Relaxed point defects in AlAgBe2O4 (P-3m1)

Each is one defect in a periodic cell, named by the atoms that it adds and removes. Nearby atoms may have rearranged, and its site needn't be the most stable one. Unless it was free, the lattice is the bulk crystal's, which may come from another functional.

Al in place of one O atom (Ag12Al13Be24O47, charge +4, atomic moments summing to 0.6 μB), loosely relaxed in r2SCAN+rVV10:
96
Lattice="8.3558 4.8242 0 0 9.6485 0 0 0 10.4773" pbc="T T T"
Al 4.177 2.43 0.004
Al 4.178 7.254 0.002
O 0 1.582 1.008
O 1.381 4.025 1.011
O 4.19 4.034 1.021
O 5.56 6.43 0.999
O 2.764 6.45 1.008
O 4.165 8.858 1.022
O 6.975 8.85 1.011
O 2.794 11.254 1
O 5.592 11.275 1.009
O 0 6.548 1.095
O 1.351 8.835 1.147
O 7.009 13.663 1.149
Al 0.003 8.204 2.201
Be 6.182 3.775 2.526
Be 8.352 6.722 2.544
Be 2.189 8.584 2.52
Be 1.403 3.972 2.636
Be 4.005 4.035 2.65
Be 2.852 6.329 2.607
Be 5.536 6.438 2.617
Be 6.95 8.798 2.635
Be 5.501 11.158 2.607
Be 2.814 11.259 2.619
Be 0.001 6.104 2.671
Be 4.35 8.862 2.651
O 1.407 2.372 3.117
O 4.223 2.442 3.11
O 2.702 4.821 3.141
O 6.942 7.2 3.114
O 1.354 7.279 3.104
O 4.124 7.268 3.107
O 5.651 9.65 3.141
O 7.001 12.109 3.107
O 5.379 4.87 3.163
O 8.354 9.51 3.166
O 2.971 9.691 3.164
Ag 0.001 9.636 4.988
Ag 1.395 2.388 5.271
Ag 4.175 2.418 5.273
Ag 0 4.806 5.313
Ag 2.771 4.819 5.291
Ag 5.56 4.835 5.299
Ag 1.385 7.249 5.326
Ag 4.18 7.243 5.273
Ag 6.96 7.216 5.27
Ag 5.586 9.647 5.291
Ag 2.794 9.658 5.297
Ag 6.971 12.076 5.327
O 0.002 0.007 7.364
O 1.397 2.413 7.38
O 4.187 2.427 7.39
O 0.001 4.827 7.408
O 2.777 4.835 7.396
O 5.567 4.833 7.399
O 1.39 7.247 7.443
O 6.962 7.238 7.381
O 4.172 7.251 7.392
O 2.792 9.657 7.398
O 5.582 9.66 7.395
O 6.969 12.072 7.44
Be 1.383 0.802 7.817
Be 6.975 5.627 7.817
Be 0.001 8.082 7.838
Be 0 3.204 7.855
Be 2.786 3.223 7.859
Be 5.568 3.236 7.862
Be 1.387 5.628 7.863
Be 4.165 5.646 7.855
Be 5.571 8.046 7.859
Be 2.79 8.059 7.861
Be 4.193 10.47 7.854
Be 6.971 10.452 7.863
O -0.001 3.18 9.508
O 2.792 3.227 9.512
O 5.584 3.258 9.539
O 1.362 5.621 9.527
O 6.938 5.627 9.511
O 4.138 5.655 9.504
O 2.772 8.082 9.538
O 5.563 8.052 9.513
O 6.992 10.446 9.526
O 1.416 10.451 9.51
O 4.216 10.48 9.504
O 8.355 12.899 9.568
Al 0 4.767 10.449
Al 5.514 4.879 10.428
Al 8.355 4.911 10.351
Al 1.421 7.209 10.391
Al 2.84 9.703 10.428
Al 6.934 12.033 10.393
Al 1.413 2.422 10.472
Al 2.775 4.822 10.475
Al 6.941 7.247 10.472
Al 5.58 9.648 10.475

Al in place of one O atom (Ag12Al13Be24O47, charge -2, atomic moments summing to 0.7 μB), loosely relaxed in r2SCAN+rVV10:
96
Lattice="8.3558 4.8242 0 0 9.6485 0 0 0 10.4773" pbc="T T T"
O 0.003 1.644 0.939
O 2.817 1.629 0.948
O 2.813 6.407 0.944
O 5.555 6.444 0.949
O 1.436 8.818 0.926
O 4.217 8.837 0.942
O 6.969 8.873 0.95
O 1.402 4.038 0.958
O 4.164 4.01 0.955
O 0.002 6.402 0.953
O 5.567 11.249 0.963
O 6.95 13.657 0.958
Be 1.788 8.606 2.411
Be 6.705 3.891 2.492
Be 8.327 6.797 2.45
Be 4.141 4.008 2.587
Be 1.409 4.063 2.589
Be 0.022 6.429 2.566
Be 2.837 6.374 2.578
Be 5.568 6.443 2.564
Be 4.25 8.835 2.576
Be 6.947 8.904 2.583
Be 2.803 11.247 2.559
Be 5.549 11.236 2.593
O 1.463 7.147 2.94
O 2.886 9.634 2.924
O 1.409 2.465 2.98
O 5.5 4.82 2.973
O 4.19 7.231 3.041
O 6.922 7.328 2.957
O 6.938 12.028 3.001
O 4.174 2.409 3.07
O 0.002 4.836 3.069
O 2.79 4.807 3.078
O 5.581 9.666 3.077
Al 0.24 9.669 3.69
Ag 1.288 2.339 5.24
Ag 4.11 2.389 5.225
Ag 2.732 4.834 5.225
Ag 5.538 4.833 5.214
Ag 6.927 7.176 5.215
Ag 1.281 7.337 5.232
Ag 4.103 7.259 5.227
Ag 5.508 9.638 5.226
Ag 8.315 9.649 5.223
Ag 6.927 12.107 5.225
Ag 2.59 9.646 5.26
Ag 8.178 4.828 5.83
O 0.001 4.824 7.368
O 2.786 4.821 7.36
O 4.183 7.233 7.397
O 5.575 9.649 7.362
O 4.182 12.061 7.372
O 6.965 12.056 7.446
O 1.4 2.417 7.46
O 5.562 4.824 7.471
O 1.401 7.221 7.487
O 6.959 7.246 7.477
O 2.808 9.65 7.503
Be 2.78 3.21 7.84
Be 1.396 5.639 7.842
Be 4.189 5.625 7.845
Be 5.581 8.033 7.844
O 0.008 9.647 7.812
Be 4.174 10.446 7.848
Be 6.966 10.461 7.838
Be 5.581 3.225 7.862
Be 2.784 8.043 7.869
Be 8.354 8.03 7.861
Be 6.937 5.649 7.968
Be 0.016 8.009 7.961
Be 1.428 10.459 7.958
O 0.007 3.228 9.499
O 2.802 3.226 9.477
O 1.399 5.603 9.481
O 4.17 5.625 9.481
O 2.803 8.03 9.505
O 5.568 8.054 9.48
O 6.966 10.444 9.475
O 4.209 10.467 9.485
O 5.573 12.859 9.503
O 1.434 0.828 9.568
O 6.931 5.648 9.57
O 0.001 7.995 9.567
Al 0.004 4.823 10.447
Al 2.793 4.82 10.442
Al 1.408 7.203 10.449
Al 4.188 7.233 10.444
Al 5.581 9.652 10.442
Al 1.416 2.432 10.458
Al 5.553 4.829 10.466
Al 6.95 7.258 10.455
Al 0.008 9.648 10.467
Al 2.824 9.655 10.45
Al 6.963 12.039 10.468
Al 4.188 12.063 10.451

Al in place of one Ag atom (Ag11Al13Be24O48, charge +2), loosely relaxed in r2SCAN+rVV10:
96
Lattice="8.3558 4.8242 0 0 9.6485 0 0 0 10.4773" pbc="T T T"
O 0.001 1.589 1.013
O 2.777 1.604 0.983
O 1.392 4.017 0.988
O 4.181 4.02 0.987
O 6.981 4.03 1.013
O 0 6.442 0.983
O 2.784 6.434 0.987
O 5.579 6.428 0.982
O 4.176 8.845 0.987
O 6.965 8.843 0.987
O 1.376 8.854 1.012
O 5.573 11.259 0.988
Be 2.789 1.61 2.612
Be 1.392 4.034 2.615
Be 4.167 4.017 2.614
Be 6.923 4.001 2.64
Be 0 6.429 2.612
Be 2.796 6.428 2.614
Be 5.563 6.437 2.611
Be 8.353 6.479 2.64
Be 1.431 8.822 2.639
Be 4.187 8.839 2.614
Be 6.962 8.857 2.615
Be 5.559 11.251 2.615
O 1.388 2.409 3.132
O 4.173 2.412 3.12
O 2.783 4.825 3.12
O 5.573 4.826 3.127
O 1.389 7.241 3.126
O 4.179 7.237 3.113
O 6.963 7.235 3.126
O 2.779 9.65 3.127
O 5.569 9.651 3.12
O 8.354 9.654 3.118
O 6.964 12.068 3.132
O 8.354 4.826 3.411
Al 0 0 5.237
Ag 1.378 2.383 5.234
Ag 4.177 2.411 5.233
Ag 0 4.825 5.233
Ag 2.784 4.818 5.233
Ag 5.594 4.831 5.235
Ag 4.179 7.236 5.233
Ag 6.97 7.215 5.234
Ag 1.378 7.254 5.234
Ag 2.762 9.651 5.234
Ag 5.575 9.656 5.233
Ag 6.984 12.082 5.234
O 0.003 9.646 7.062
O 1.393 2.405 7.337
O 0.002 4.819 7.349
O 2.787 4.823 7.347
O 5.577 4.823 7.341
O 1.393 7.238 7.342
O 6.968 7.231 7.343
O 2.784 9.648 7.341
O 5.573 9.648 7.347
O 4.184 12.062 7.348
O 6.969 12.064 7.337
O 4.176 7.237 7.355
Be 6.923 5.651 7.832
Be 0.004 7.996 7.829
Be 1.435 10.473 7.831
Be 0 3.22 7.858
Be 2.797 3.223 7.853
Be 5.568 3.214 7.858
Be 1.395 5.616 7.854
Be 4.169 5.635 7.854
Be 2.792 8.036 7.858
Be 5.56 8.045 7.854
Be 6.964 10.439 7.853
Be 4.19 10.456 7.854
O 1.375 0.795 9.458
O 0 3.207 9.487
O 2.784 3.214 9.481
O 5.579 3.22 9.487
O 1.391 5.63 9.481
O 4.18 5.628 9.482
O 6.981 5.619 9.459
O 2.777 8.045 9.488
O 5.572 8.039 9.482
O -0.001 8.061 9.458
O 4.176 10.453 9.481
O 6.964 10.455 9.481
Al 0 0 10.475
Al 1.393 2.412 10.474
Al 4.178 2.412 10.473
Al 0 4.825 10.473
Al 2.786 4.824 10.473
Al 5.571 4.825 10.474
Al 1.393 7.237 10.473
Al 4.178 7.236 10.473
Al 6.964 7.236 10.474
Al 2.785 9.649 10.473
Al 5.571 9.649 10.473
Al 6.964 12.061 10.474

Al in place of one Ag atom (Ag11Al13Be24O48, charge +1, atomic moments summing to 0.7 μB), loosely relaxed in r2SCAN+rVV10:
96
Lattice="8.3558 4.8242 0 0 9.6485 0 0 0 10.4773" pbc="T T T"
O 0 1.594 1.005
O 2.781 1.606 0.983
O 1.393 4.019 0.987
O 4.18 4.021 0.987
O 6.976 4.028 1.006
O 0.001 6.438 0.983
O 2.785 6.434 0.987
O 5.575 6.43 0.983
O 4.177 8.845 0.987
O 6.964 8.843 0.987
O 1.38 8.852 1.006
O 5.572 11.258 0.987
Be 2.785 1.61 2.615
Be 1.391 4.027 2.617
Be 4.172 4.02 2.617
Be 6.945 4.013 2.639
Be 2.788 6.432 2.617
Be 5.566 6.436 2.615
Be 8.354 6.452 2.639
Be 1.407 8.837 2.639
Be 4.18 8.843 2.617
Be 6.961 8.85 2.617
Be 5.565 11.256 2.617
Be 8.354 11.256 2.615
O 1.389 2.413 3.111
O 4.173 2.413 3.112
O 2.783 4.826 3.116
O 5.568 4.826 3.111
O 1.39 7.239 3.111
O 4.177 7.238 3.11
O 6.96 7.238 3.111
O 2.782 9.65 3.112
O 5.568 9.651 3.116
O 8.353 9.652 3.112
O 6.961 12.063 3.111
O 8.353 4.826 3.311
Al 0.001 0.001 5.234
Ag 1.378 2.375 5.234
Ag 4.172 2.411 5.234
Ag 0.002 4.825 5.234
Ag 2.784 4.821 5.234
Ag 5.611 4.819 5.234
Ag 4.182 7.239 5.234
Ag 6.982 7.205 5.234
Ag 1.37 7.266 5.234
Ag 5.568 9.647 5.234
Ag 2.749 9.657 5.234
Ag 6.983 12.1 5.234
O 0.003 9.647 7.158
O 1.395 2.41 7.358
O 0.003 4.821 7.357
O 2.788 4.823 7.353
O 5.574 4.823 7.357
O 1.396 7.235 7.357
O 4.18 7.235 7.358
O 6.967 7.235 7.357
O 2.788 9.646 7.357
O 5.574 9.647 7.353
O 4.183 12.06 7.356
O 6.966 12.06 7.357
Be 6.95 5.636 7.83
Be 0.003 8.021 7.83
Be 1.411 10.46 7.83
Be 0.002 3.217 7.855
Be 2.791 3.217 7.852
Be 1.395 5.623 7.852
Be 4.176 5.63 7.852
Be 2.791 8.037 7.855
Be 5.568 8.041 7.852
Be 6.965 10.446 7.852
Be 4.184 10.453 7.852
Be 5.571 12.863 7.855
O 1.38 0.797 9.464
O 0 3.211 9.487
O 2.784 3.215 9.483
O 5.575 3.219 9.487
O 1.392 5.63 9.483
O 4.179 5.628 9.483
O 6.976 5.621 9.463
O 2.781 8.043 9.487
O 5.572 8.04 9.483
O 0 8.055 9.463
O 4.176 10.453 9.483
O 6.964 10.454 9.483
Al 0 0 10.474
Al 1.391 2.41 10.474
Al 4.178 2.412 10.474
Al 0 4.825 10.474
Al 2.786 4.824 10.474
Al 5.574 4.825 10.474
Al 1.391 7.24 10.474
Al 4.179 7.237 10.474
Al 6.965 7.234 10.474
Al 2.782 9.648 10.474
Al 5.571 9.648 10.474
Al 6.965 12.064 10.474

Al in place of one Be atom (Ag12Al13Be23O48, charge +1), loosely relaxed in r2SCAN+rVV10:
96
Lattice="8.3558 4.8242 0 0 9.6485 0 0 0 10.4773" pbc="T T T"
O 0 1.608 0.938
O 2.782 1.612 0.986
O 1.394 4.015 0.986
O 4.18 4.022 0.986
O 0 6.43 0.986
O 2.786 6.433 0.984
O 5.575 6.437 0.986
O 1.387 8.846 0.986
O 4.176 8.846 0.987
O 6.962 8.839 0.986
O 5.571 11.257 0.984
O 6.97 13.671 0.986
Be 4.18 4.023 2.615
Be 1.424 4.082 2.609
Be 2.783 6.434 2.616
Be 5.499 6.433 2.609
Be 1.427 8.787 2.61
Be 4.173 8.848 2.616
Be 6.928 8.905 2.61
Be 2.853 11.256 2.61
Be 5.569 11.258 2.616
Be 8.354 11.254 2.615
Be 6.926 13.611 2.609
Al 8.354 6.434 2.676
O 1.464 2.456 3.143
O 2.797 4.839 3.105
O 5.577 4.831 3.103
O 1.394 7.219 3.105
O 4.157 7.244 3.105
O 6.887 7.281 3.142
O 8.353 9.64 3.103
O 2.774 9.655 3.103
O 5.554 9.663 3.105
O 6.957 12.043 3.105
O 4.194 12.068 3.106
O 8.354 14.39 3.143
Ag 4.179 2.422 5.239
Ag 2.795 4.821 5.238
Ag 5.565 4.821 5.238
Ag 1.387 7.234 5.24
Ag 4.176 7.243 5.239
Ag 2.784 9.648 5.238
Ag 5.565 9.645 5.239
Ag 8.352 9.649 5.238
Ag 6.969 12.056 5.238
Ag 1.412 2.423 5.291
Ag 6.943 7.25 5.292
Ag 0.002 9.625 5.292
O 1.395 2.411 7.398
O 0.003 4.821 7.364
O 2.789 4.823 7.363
O 5.575 4.824 7.364
O 1.395 7.234 7.364
O 4.179 7.236 7.364
O 6.966 7.235 7.398
O 0.003 9.647 7.397
O 2.787 9.648 7.365
O 5.572 9.648 7.364
O 4.182 12.06 7.364
O 6.966 12.058 7.363
Be 0.002 3.223 7.861
Be 2.798 3.221 7.852
Be 1.396 5.626 7.851
Be 4.18 5.629 7.851
Be 6.959 5.623 7.861
Be 0.002 8.028 7.852
Be 2.785 8.039 7.851
Be 5.562 8.045 7.852
Be 1.401 10.447 7.86
Be 4.179 10.453 7.852
Be 6.964 10.45 7.851
Be 5.574 12.863 7.851
O 0 3.22 9.49
O 2.796 3.223 9.483
O 1.394 5.624 9.487
O 4.181 5.632 9.487
O 6.96 5.627 9.49
O 0 8.028 9.484
O 2.78 8.041 9.487
O 5.559 8.047 9.483
O 6.962 10.448 9.487
O 1.396 10.451 9.489
O 4.174 10.457 9.487
O 5.575 12.866 9.487
Al 1.414 2.424 10.434
Al 6.942 7.249 10.433
Al 0.001 9.624 10.433
Al 4.185 2.415 10.47
Al 0 4.828 10.473
Al 2.791 4.829 10.47
Al 5.567 4.823 10.473
Al 1.394 7.23 10.47
Al 4.172 7.24 10.47
Al 2.788 9.647 10.473
Al 5.565 9.653 10.47
Al 6.962 12.054 10.47
